Relaxed structures: amorphous Hf83Sr9Si8 oxynitride with 47% N

A learned potential made each cell by melting and quenching, and DFT then relaxed it at 0 K.

A cell of the glass, with its volume free (Hf32N28O32Si3Sr4), relaxed in r2SCAN+rVV10:
99
Lattice="10.9871 0 0 0 10.9871 0 0 0 10.9871" pbc="T T T"
Hf 1.364 8.175 0.026
N 7.81 6.207 0.107
O 5.222 8.822 0.166
Hf 1.131 5.239 0.289
N 8.976 8.793 0.409
Hf 7.075 9.781 0.424
Hf 10.05 10.582 0.392
O 5.209 5.821 0.543
N 8.134 3.504 0.642
N 10.883 1.692 0.822
N 5.414 3.197 1.034
N 3.576 0.199 1.085
N 0.829 9.894 1.319
Hf 9.276 6.899 1.392
Hf 6.864 4.876 1.509
O 2.677 4.788 1.588
N 6.554 0.492 1.682
O 10.517 5.152 1.684
O 1.434 7.139 1.731
Hf 1.674 0.904 1.764
Hf 9.675 3.097 1.954
Hf 4.715 1.701 2.151
O 7.001 8.69 2.348
O 9.104 10.559 2.412
Sr 4.658 9.368 2.57
O 2.862 2.244 2.731
Si 7.797 0.567 2.874
N 8.151 5.65 2.879
Hf 2.613 6.1 3.09
N 8.452 2.055 3.224
O 9.705 7.832 3.201
Hf 0.051 9.608 3.277
O 4.154 7.339 3.435
N 0.997 0.476 3.646
O 10.383 3.689 3.828
O 5.578 2.112 3.898
Hf 9.933 5.685 4.138
Hf 7.935 8.728 4.052
O 7.201 10.734 4.262
N 3.888 4.923 4.392
N 1.557 8.889 4.42
N 1.071 5.847 4.528
O 4.263 10.828 4.537
Sr 1.704 3.196 4.605
Hf 2.303 10.67 4.937
O 9.628 9.676 5.042
Hf 5.203 3.634 5.114
Hf 8.784 2.814 5.152
Hf 4.877 6.68 5.173
Hf 5.75 0.828 5.586
N 8.909 4.805 5.742
N 6.799 7.812 5.654
O 9.753 7.22 5.824
Hf 1.52 7.372 5.857
O 6.086 5.156 6.147
N 6.993 2.431 6.205
N 3.481 7.411 6.337
N 10.072 1.95 6.372
Si 9.861 8.779 6.397
N 4.308 2.416 6.501
N 1.575 0.36 6.681
Hf 7.912 6.17 6.758
O 0.378 8.872 7.068
Si 0.459 1.539 7.169
O 6.115 10.642 7.161
Sr 10.88 4.758 7.361
Hf 6.54 8.813 7.536
N 8.698 9.006 7.595
O 1.386 6.444 7.667
N 1.287 2.854 7.844
Sr 8.389 0.776 7.954
Hf 6.106 3.677 7.972
Hf 3.278 2.596 8.286
O 9.277 6.23 8.43
Hf 3.239 6.532 8.395
Hf 1.36 10.23 8.408
O 5.032 7.748 8.494
N 4.032 4.654 8.596
N 6.873 5.515 8.614
O 10.944 0.769 8.701
O 2.838 0.655 9.13
N 7.682 2.901 9.062
Hf 9.313 8.037 9.435
O 5.061 2.616 9.533
O 7.255 8.51 9.528
O 2.616 9.1 9.571
O 10.934 9.391 9.742
Hf 8.49 4.643 9.806
Hf 0.536 2.503 9.9
O 10.579 4.239 9.93
O 5.948 0.117 10.023
Hf 6.063 6.89 10.072
N 2.492 6.435 10.327
Hf 4.1 10.445 10.31
N 2.185 3.323 10.512
O 8.365 0.412 10.581
Hf 6.772 1.98 10.733
O 10.728 6.927 10.712
Hf 3.997 4.276 10.829

A cell of the glass, with its volume free (Hf32N28O31Si3Sr3), relaxed in r2SCAN+rVV10:
97
Lattice="10.7815 0 0 0 10.7815 0 0 0 10.7815" pbc="T T T"
Hf 1.588 0.968 0.192
O 10.729 4.216 0.209
Sr 7.391 4.283 0.273
Hf 2.249 7.98 0.349
O 4.934 5.136 0.407
Hf 9.166 7.17 0.384
O 7.102 6.882 0.579
Hf 1.702 4.322 0.917
O 2.42 9.911 0.902
N 8.462 9.231 1.245
O 10.524 0.214 1.294
N 8.139 2.047 1.449
O 1.839 6.327 1.436
N 4.398 7.636 1.48
O 5.202 10.389 1.506
N 1.849 2.349 1.644
O 0.104 8.309 1.574
O 5.153 2.229 1.657
Hf 6.452 8.748 1.665
N 9.386 5.989 1.954
Si 9.917 9.619 1.992
Hf 4.955 5.874 2.424
O 6.566 4.551 2.628
Sr 10.238 2.476 2.659
Hf 3.641 9.363 2.707
O 3.306 4.5 2.825
Hf 3.571 2.199 2.899
O 0.726 4.586 2.861
Hf 6.85 2.48 2.986
Hf 0.497 6.796 2.962
O 6.707 7.072 3.194
Hf 8.208 5.633 3.524
N 3.344 0.372 3.637
O 10.009 9.755 3.633
N 2.1 8.176 3.784
N 5.367 9.319 3.836
Si 1.996 4.412 3.855
O 7.153 0.78 4.129
O 5.089 2.326 4.326
N 8.435 3.584 4.284
O 4.554 6.219 4.501
N 9.842 6.661 4.511
O 2.184 2.948 4.56
Hf 5.038 0.334 4.935
N 1.647 5.438 5.108
Hf 5.946 7.81 5.096
Sr 1.49 10.638 5.098
Hf 2.899 7.168 5.424
Hf 9.527 8.54 5.356
O 7.651 8.987 5.455
Hf 8.157 0.291 5.743
Si 8.365 3.478 5.969
O 6.854 6.049 5.96
Hf 10.602 5.871 6.32
O 3.599 0.095 6.375
N 4.463 8.228 6.426
N 10.076 10.215 6.431
O 8.946 1.992 6.609
O 6.789 3.347 6.567
Hf 2.256 3.805 6.595
Hf 5.315 4.869 6.742
N 6.568 0.369 6.921
O 1.435 1.976 7.037
N 9.115 4.63 6.952
O 3.388 5.582 7.042
N 1.62 7.781 7.051
N 9.553 7.434 7.191
N 4.052 3.116 7.521
N 0.875 4.717 7.817
Hf 7.926 6.233 7.895
Hf 3.311 9.079 7.889
Hf 10.752 0.859 7.991
Hf 3.185 1.206 8.088
Hf 6.928 2.032 8.247
Hf 0.034 8.731 8.287
O 6.772 7.771 8.428
N 1.602 10.408 8.394
N 5.827 5.272 8.616
Hf 2.021 6.315 8.604
Hf 6.387 9.755 8.575
N 4.503 10.516 8.909
Hf 10.078 4.057 9.108
O 8.505 2.72 9.241
O 9.662 10.185 9.165
N 3.484 7.622 9.442
Hf 4.327 3.843 9.579
N 8.921 5.715 9.603
N 7.102 0.473 9.716
N 0.028 1.792 9.822
N 0.656 7.462 9.785
O 5.909 2.676 9.864
O 2.584 4.819 9.957
N 3.337 1.897 10.069
Hf 5.43 6.985 10.084
O 5.989 8.919 10.445
Hf 5.192 0.838 10.726
Hf 8.921 0.911 10.676

A cell of the glass, with its volume free (Hf32N28O32Si3Sr4), relaxed in r2SCAN+rVV10:
99
Lattice="10.9261 0 0 0 10.9261 0 0 0 10.9261" pbc="T T T"
O 6.176 2.322 0.005
Hf 9.149 0.272 0.088
O 0.64 4.537 0.152
O 9.027 7.359 0.177
O 1.688 9.557 0.447
Hf 1.006 2.582 0.506
O 0.909 6.9 0.512
O 6.195 5.25 0.568
O 2.863 2.066 0.715
O 4.659 0.173 0.874
Hf 4.703 6.606 0.968
N 7.483 10.739 1.026
N 10.756 1.067 1.113
O 10.02 9.44 1.103
Hf 5.778 9.47 1.076
O 3.099 5.346 1.743
Hf 6.699 1.537 1.794
N 8.29 2.915 1.811
Hf 1.121 5.42 1.958
O 4.367 8.31 1.954
Hf 0.804 10.217 2.157
Hf 6.957 4.435 2.319
Hf 3.719 1.201 2.389
Hf 9.492 7.789 2.395
O 7.074 8.555 2.421
N 0.789 3.386 2.481
N 5.18 3.01 2.709
Hf 9.88 1.985 2.861
N 8.303 5.929 2.863
O 2.593 10.637 2.996
N 5.386 5.938 3.059
N 0.451 8.453 3.115
N 5.558 0.392 3.379
Hf 4.037 4.566 3.529
O 10.8 5.994 3.552
O 8.205 1.001 3.691
O 10.733 0.171 3.773
Hf 6.855 7.061 3.892
Hf 7.268 10.106 3.889
N 8.821 8.592 4.218
Sr 3.709 8.874 4.235
N 2.977 2.138 4.354
O 7.331 3.672 4.411
Hf 1.204 3.367 4.582
N 2.256 5.284 4.602
N 10.081 2.904 4.707
Hf 8.992 4.906 4.681
Hf 5.216 2.119 4.81
Hf 10.733 9.268 4.888
Si 0.829 6.177 4.974
O 6.109 8.674 4.978
N 4.767 4.161 5.542
Hf 8.39 1.813 5.653
N 7.659 6.248 5.671
N 0.929 7.609 5.815
O 7.643 10.571 5.922
O 4.392 0.215 5.97
N 10.775 5.173 5.971
Hf 2.535 0.983 6.107
N 1.239 10.349 6.313
N 6.464 1.995 6.389
Hf 7.805 8.215 6.493
N 1.398 2.727 6.614
O 8.581 3.834 6.593
Hf 3.568 5.366 6.67
Hf 6.599 4.311 6.798
O 3.509 7.396 6.777
N 9.751 8.852 6.858
Hf 6.045 10.925 7.148
N 9.672 1.419 7.193
Hf 10.423 3.374 7.278
Hf 10.32 6.702 7.439
Hf 1.939 8.659 7.429
O 5.263 5.778 7.749
Hf 10.39 10.55 7.727
N 6.465 8.911 7.924
O 3.268 1.666 8.013
Si 2.158 2.869 8.142
N 8.453 6.95 8.314
N 2.696 4.461 8.356
O 3.62 9.249 8.478
Hf 4.906 7.73 8.591
N 6.787 3.607 8.702
O 10.605 4.933 8.652
N 0.894 7.362 8.725
O 6.354 0.761 8.92
O 0.963 9.947 8.951
O 1.065 2.436 9.299
Si 7.02 2.149 9.51
O 9.339 9.799 9.509
Hf 1.582 5.733 9.692
Hf 7.882 8.256 9.682
O 8.601 1.865 9.902
Sr 3.049 0.094 9.963
Sr 4.718 3.984 9.963
O 3.566 6.411 10.137
Sr 8.576 4.933 10.199
N 5.871 8.013 10.523
Hf 0.255 8.593 10.451

A cell of the glass, with its volume free (Hf32N28O31Si3Sr3), relaxed in r2SCAN+rVV10:
97
Lattice="10.9493 0 0 0 10.9493 0 0 0 10.9493" pbc="T T T"
N 0.256 2.637 0.028
O 9.469 7.569 0.211
Hf 3.793 0.595 0.263
O 4.288 9.422 0.428
N 10.228 10.676 0.734
O 7.125 9.625 0.973
N 5.642 1.429 1.225
N 6.926 5.183 1.243
Hf 1.506 6.631 1.207
Hf 8.887 5.648 1.401
O 1.51 8.673 1.383
Hf 1.999 2.724 1.537
Hf 8.918 9.035 1.464
Hf 9.678 1.943 1.57
N 3.575 6.775 1.583
O 1.411 4.668 1.672
Hf 5.924 6.951 1.789
Hf 5.768 3.577 1.878
O 3.826 3.752 1.983
Hf 3.452 8.762 2.12
N 2.829 0.548 2.201
Hf 0.715 10.443 2.176
O 10.641 6.515 2.299
O 7.932 7.338 2.398
N 9.426 3.91 2.497
N 0.463 1.585 2.75
N 8.45 0.985 2.894
Hf 6.336 0.797 3.027
O 5.469 5.516 3.175
O 5.123 8.35 3.183
Hf 3.471 5.271 3.345
N 10.203 9.392 3.26
Hf 0.219 4.739 3.484
N 6.45 2.724 3.645
N 1.821 6.492 3.848
O 2.319 9.58 3.756
Si 2.982 0.153 3.892
N 2.119 3.472 3.92
O 7.025 9.938 4.003
Hf 0.158 7.655 4.199
O 4.571 0.047 4.27
Si 0.972 2.195 4.271
Hf 8.463 2.752 4.362
Sr 7.561 6.027 4.543
Hf 8.818 10.528 4.486
N 10.135 5.963 4.888
N 10.673 3.128 4.971
N 1.979 1.006 5.093
Hf 5.412 9.077 5.103
N 3.988 5.257 5.506
N 8.587 1.232 5.652
Hf 2.99 3.472 5.894
N 8.187 4.099 5.993
N 6.527 7.597 5.988
O 3.865 8.111 5.982
Hf 2.374 6.618 6.051
N 0.85 8.019 6.088
Hf 10.203 4.561 6.364
N 8.972 9.682 6.419
N 4.669 2.504 6.611
O 1.501 4.811 6.573
O 6.207 10.322 6.613
Si 1.94 0.763 6.853
Hf 6.418 3.549 6.96
Hf 5.055 6.675 7.196
Hf 10.649 9.007 7.3
O 3.257 10.846 7.282
O 1.933 2.29 7.421
Hf 7.533 8.641 7.468
O 0.693 10.83 7.453
Hf 8.406 0.625 7.566
Hf 5.097 0.742 7.556
O 3.149 6.562 8.008
O 9.227 7.461 7.958
N 6.117 5.188 8.12
N 6.927 1.969 8.176
O 10.577 4.689 8.438
O 5.557 8.265 8.478
O 9.9 1.4 8.703
Sr 2.883 8.858 8.958
N 7.735 10.07 9.027
Sr 2.175 4.269 9.113
O 0.177 8.976 9.274
Hf 10.154 6.605 9.522
N 5.125 0.282 9.604
Hf 9.822 3.2 9.705
Hf 0.15 0.024 9.848
Hf 6.767 5.329 10.085
O 1.083 6.329 10.239
Hf 6.151 9.365 10.152
Hf 6.564 1.735 10.278
N 8.852 5.138 10.289
O 2.022 10.853 10.312
O 5.847 3.558 10.531
O 6.215 7.215 10.719
O 3.035 2.4 10.819
O 8.415 2.26 10.907

A cell of the glass, with its volume free (Hf32N28O32Si3Sr4), relaxed in r2SCAN+rVV10:
99
Lattice="11.0359 0 0 0 11.0359 0 0 0 11.0359" pbc="T T T"
N 1.664 0.038 0.057
O 8.387 1.129 0.234
Hf 2.959 6.045 0.331
N 9.405 6.506 0.484
N 5.78 10.58 0.613
O 6.836 4.785 0.702
Hf 5.296 8.57 0.732
O 10.859 1.5 0.885
O 0.845 5.313 0.928
O 1.954 2.875 0.989
Hf 4.061 3.184 1.169
O 3.703 1.132 1.499
O 1.054 8.234 1.514
O 9.686 10.311 1.558
N 3.63 7.646 1.758
Hf 7.671 6.818 1.904
O 7.701 2.696 1.95
Hf 10.731 6.832 2.029
O 3.187 4.914 2.106
Hf 1.627 0.793 2.204
Hf 5.921 0.87 2.321
Hf 9.332 1.512 2.257
Si 2.329 8.513 2.547
O 6.514 8.47 2.51
Hf 1.184 3.997 2.653
N 5.228 2.816 2.757
O 9.247 7.912 2.812
O 5.921 5.946 2.895
N 2.466 10.141 2.876
O 8.495 5.293 3.082
N 10.368 3.117 3.177
Hf 6.734 4.118 3.192
N 7.799 0.174 3.36
Hf 9.403 9.889 3.487
N 1.951 2.322 3.649
N 0.267 5.681 3.601
N 10.802 0.348 3.701
Hf 4.22 6.781 3.662
N 5.035 11.005 3.932
N 2.295 7.815 4.079
Hf 6.453 9.535 4.386
Hf 9.74 4.574 4.673
Hf 3.488 9.833 4.697
Hf 0.255 1.968 4.841
N 4.869 8.331 4.832
Sr 4.079 2.589 5.011
O 3.44 5.441 5.022
O 8.352 8.966 5.126
N 6.524 3.771 5.2
Hf 1.269 6.452 5.291
O 9.447 2.688 5.641
Sr 7.416 1.494 5.751
N 0.522 4.44 5.921
N 8.526 5.717 6.055
N 10.986 7.674 6.29
O 6.295 10.426 6.401
Hf 8.965 7.59 6.508
N 3.536 10.715 6.649
N 1.14 1.736 6.736
Hf 6.762 5.021 6.741
Si 3.703 5.568 6.677
O 5.171 6.279 6.914
Si 5.085 0.128 7.212
O 5.302 1.742 7.223
N 2.431 6.563 7.195
N 3.649 3.998 7.292
Hf 1.618 3.622 7.372
Hf 1.972 0.291 7.895
Sr 9.644 2.76 8.066
Hf 0.897 7.531 8.119
Sr 4.285 8.355 8.095
O 7.844 7.749 8.155
N 1.703 9.347 8.518
N 6.511 4.335 8.773
O 10.145 6.62 8.848
O 5.265 10.692 8.815
O 7.656 1.784 8.942
Hf 4.76 3.042 8.881
O 10.916 0.962 9.196
N 2.932 1.64 9.219
O 0.742 3.815 9.223
O 8.367 9.953 9.816
Hf 8.733 7.92 9.942
Hf 6.899 0.246 9.998
O 1.567 6.902 10.085
Hf 5.924 5.683 10.218
O 9.312 3.836 10.273
Hf 10.611 5.346 10.336
O 4.456 7.082 10.305
O 10.606 8.959 10.26
Hf 1.154 2.066 10.362
N 4.112 4.516 10.492
Hf 1.646 9.12 10.583
O 3.688 9.36 10.581
Hf 3.908 0.326 10.717
N 5.516 2.072 10.696
Hf 10.028 10.872 10.722
Hf 7.538 3.032 10.807
N 6.938 7.495 11.009

A cell of the glass, with its volume free (Hf32N28O31Si3Sr3), relaxed in r2SCAN+rVV10:
97
Lattice="10.8973 0 0 0 10.8973 0 0 0 10.8973" pbc="T T T"
N 0.214 1.663 0.025
Hf 3.171 5.929 0.128
Hf 8.845 7.993 0.229
O 2.753 3.866 0.339
N 4.529 9.694 0.319
N 1.838 10.498 0.42
N 10.408 6.692 0.516
O 10.141 3.996 0.683
Hf 5.707 8.118 0.658
N 3.856 1.584 1.13
O 7.435 6.46 1.127
N 10.176 9.36 1.142
Hf 5.938 1.275 1.313
Hf 0.999 8.223 1.415
O 7.334 9.272 1.525
O 5.891 3.235 1.737
O 8.017 1.497 1.852
Hf 10.645 2.392 1.898
N 4.461 5.573 1.883
N 1.853 6.188 1.941
Hf 3.409 10.549 1.876
Hf 3.866 3.528 2.024
Hf 10.853 5.495 2.077
Hf 8.846 10.579 2.071
O 1.536 2.9 2.562
Hf 6.378 6.109 2.835
N 5.217 7.889 2.782
N 2.444 8.835 2.784
O 10.4 0.752 3.04
N 5.362 0.106 3.063
Hf 3.35 7.026 3.15
O 10.512 7.087 3.249
O 9.86 3.873 3.352
Hf 6.491 9.296 3.646
Sr 7.282 2.893 3.73
O 2.665 0.497 3.805
O 7.564 7.423 3.905
O 4.01 3.046 3.971
N 8.533 9.925 4.022
O 6.326 4.928 4.369
Hf 2.144 2.44 4.537
Hf 9.344 8.04 4.591
Hf 1.999 9.558 4.668
O 1.337 4.33 4.899
Hf 4.665 0.608 5.033
Hf 9.992 0.31 5.075
O 8.889 2.034 5.239
N 2.879 7.406 5.194
Hf 10.262 3.653 5.315
N 0.113 9.347 5.31
N 5.802 9.75 5.544
O 6.178 1.798 5.648
N 0.581 1.756 5.747
O 10.345 5.723 5.776
Hf 1.495 6.086 6.049
Sr 4.932 4.111 6.137
O 3.395 2.013 6.214
N 3.17 10.288 6.167
O 8.63 4.081 6.588
N 8.764 7.914 6.613
Hf 4.18 8.511 6.577
O 9.119 10.657 6.856
Hf 7.801 2.111 7.021
Hf 7.225 9.473 6.986
O 2.705 4.885 7.079
Hf 1.957 0.953 7.417
Hf 8.934 5.934 7.387
O 0.684 7.277 7.481
Hf 10.479 9.076 7.466
N 5.917 8.016 7.592
O 6.324 3.161 7.874
N 6.886 0.386 8.129
O 3.224 8.365 8.211
Si 2.524 4.065 8.507
N 0.815 10.468 8.458
N 1.395 2.792 8.634
O 7.29 5.947 8.602
Hf 5.184 1.663 8.692
O 10.155 5.187 8.82
N 8.847 2.206 8.923
O 3.993 3.467 8.91
N 3.355 0.694 9.035
Si 6.209 7.159 8.991
O 1.981 5.351 9.397
N 9.939 8.428 9.37
Si 7.795 0.964 9.542
Hf 0.454 6.834 9.543
Hf 10.436 3.218 9.642
Hf 3.019 9.546 9.792
O 7.092 8.217 9.966
N 5.014 6.641 10.123
N 6.412 1.677 10.295
Hf 10.801 10.539 10.32
Sr 6.661 4.339 10.366
O 8.672 10.856 10.481
Hf 2.369 1.784 10.576
N 2.021 7.745 10.592
